Relaxed crystal structures

Sr3Lu4O9 (R32), relaxed in r2SCAN+rVV10:
{"group": "R32", "cell": {"a": 5.847, "c": 24.581}, "sites": [["Sr", "3a", 0, 0, 0], ["Sr", "6c", 0, 0, 0.4135], ["Lu", "6c", 0, 0, 0.1559], ["Lu", "6c", 0, 0, 0.2817], ["O", "9d", 0.5832, 0, 0], ["O", "18f", 0.0132, 0.4184, 0.4435]]}

Sr3Ga4O9 (P-1), relaxed in r2SCAN+rVV10:
{"group": "P-1", "cell": {"a": 6.714, "b": 8.006, "c": 9.681, "alpha": 85.25, "beta": 72.76, "gamma": 74.1}, "sites": [["Sr", "2i", 0.0591, 0.0538, 0.1878], ["Sr", "2i", 0.1848, 0.5701, 0.1768], ["Sr", "2i", 0.3141, 0.2175, 0.4617], ["Ga", "2i", 0.2489, 0.7542, 0.443], ["Ga", "2i", 0.3367, 0.5512, 0.7317], ["Ga", "2i", 0.3899, 0.1702, 0.8002], ["Ga", "2i", 0.4384, 0.8046, 0.9187], ["O", "2i", 0.0163, 0.8206, 0.3751], ["O", "2i", 0.207, 0.3733, 0.7582], ["O", "2i", 0.2215, 0.7442, 0.6374], ["O", "2i", 0.2404, 0.0167, 0.8998], ["O", "2i", 0.291, 0.2445, 0.2029], ["O", "2i", 0.2989, 0.6359, 0.912], ["O", "2i", 0.3745, 0.5245, 0.3721], ["O", "2i", 0.4113, 0.7993, 0.1143], ["O", "2i", 0.4346, 0.9017, 0.384]]}

Sr3Nd4O9 (Cc), relaxed in r2SCAN+rVV10:
{"group": "Cc", "cell": {"a": 11.456, "b": 7.221, "c": 13.092, "beta": 115.36}, "sites": [["Sr", "4a", 0, 0.0623, 0], ["Sr", "4a", 0.0872, 0.1526, 0.276], ["Sr", "4a", 0.0946, 0.3505, 0.6615], ["Nd", "4a", 0.1754, 0.4278, 0.9454], ["Nd", "4a", 0.3074, 0.1248, 0.5708], ["Nd", "4a", 0.3435, 0.293, 0.2245], ["Nd", "4a", 0.3683, 0.1325, 0.8659], ["O", "4a", 0.0693, 0.1555, 0.8477], ["O", "4a", 0.0929, 0.2625, 0.4679], ["O", "4a", 0.1222, 0.3449, 0.0962], ["O", "4a", 0.2034, 0.0381, 0.6831], ["O", "4a", 0.2956, 0.4379, 0.8307], ["O", "4a", 0.3267, 0.1734, 0.3974], ["O", "4a", 0.3533, 0.1899, 0.0434], ["O", "4a", 0.3702, 0.4299, 0.6178], ["O", "4a", 0.4795, 0.0271, 0.7598]]}
